Relaxed structures: Pm-3m PbTiO3(110) on I-42d CuInS2(110)

2 cells of PbTiO3(110) on 1 of CuInS2(110), with [1-11] along [1-11]; the film is strained by −0.1% and −1.1% in the plane and +0.6% along its normal. The learned potential PET-MAD placed the film on the substrate, for up to three pairs of terminations. DFT then relaxed up to 6 Å on each side of the interface, with the rest of the substrate held and the rest of the film rigid, and the same atoms of each slab alone.

The strained slab of Pm-3m PbTiO3(110) alone (42 O, 14 Pb and 14 Ti atoms), relaxed in r2SCAN+rVV10:
70
Lattice="6.7768 0 0 -2.3177 6.3681 0 0 0 33.6" pbc="T T F"
O 0.057 2.648 7.386
O 2.036 5.472 7.385
Pb -0.079 4.85 7.58
O 6.752 0.065 8.485
Ti 0.959 1.743 8.639
Pb 4.416 1.701 8.584
O 2.486 3.052 8.574
Ti 3.195 4.934 8.639
O 2.416 0.585 9.66
O 4.78 3.961 9.661
O 0.167 2.367 10.118
O 2.336 5.465 10.118
O 4.547 1.608 11.113
Ti 3.25 0.078 11.224
Ti 5.543 3.351 11.224
Pb 6.595 0.174 11.416
Pb 2.099 3.323 11.411
O 0.037 4.767 11.449
O 2.251 0.885 12.626
O 4.441 4.013 12.626
O -0.075 2.391 12.755
O 2.231 5.684 12.754
O -0.017 0.059 14.096
Ti 1.096 1.652 14.095
Pb 4.483 1.653 14.094
O 2.213 3.243 14.096
Pb -0.064 4.837 14.094
Ti 3.325 4.836 14.095
O 2.235 0.859 15.491
O -0.043 2.448 15.492
O 4.465 4.043 15.491
O 2.187 5.633 15.492
Pb -0.02 0.061 16.889
Ti 3.369 0.06 16.889
O 4.486 1.651 16.891
Ti -1.178 3.244 16.889
Pb 2.209 3.245 16.889
O -0.061 4.835 16.891
O 2.231 0.856 18.287
O -0.038 2.451 18.286
O 4.46 4.04 18.287
O 2.191 5.635 18.286
O -0.017 0.059 19.686
Ti 1.096 1.652 19.684
Pb 4.483 1.653 19.684
O 2.213 3.243 19.686
Pb -0.064 4.837 19.684
Ti 3.325 4.836 19.684
O 2.235 0.859 21.081
O -0.043 2.448 21.081
O 4.465 4.043 21.081
O 2.187 5.633 21.081
Pb 6.567 0.214 22.4
Pb 2.02 3.398 22.4
Ti 3.245 0.163 22.532
O 4.531 1.622 22.485
Ti 5.475 3.347 22.532
O -0.016 4.806 22.485
O 0.048 2.387 23.75
O 2.278 5.571 23.75
O 2.352 0.777 24.018
O 4.581 3.961 24.018
Pb 4.3 1.793 25.348
Ti 0.817 1.855 25.308
Pb -0.247 4.977 25.348
Ti 3.047 5.039 25.308
O 2.334 3.165 25.488
O -2.213 6.349 25.488
O -0.278 2.619 26.406
O 1.952 5.803 26.406
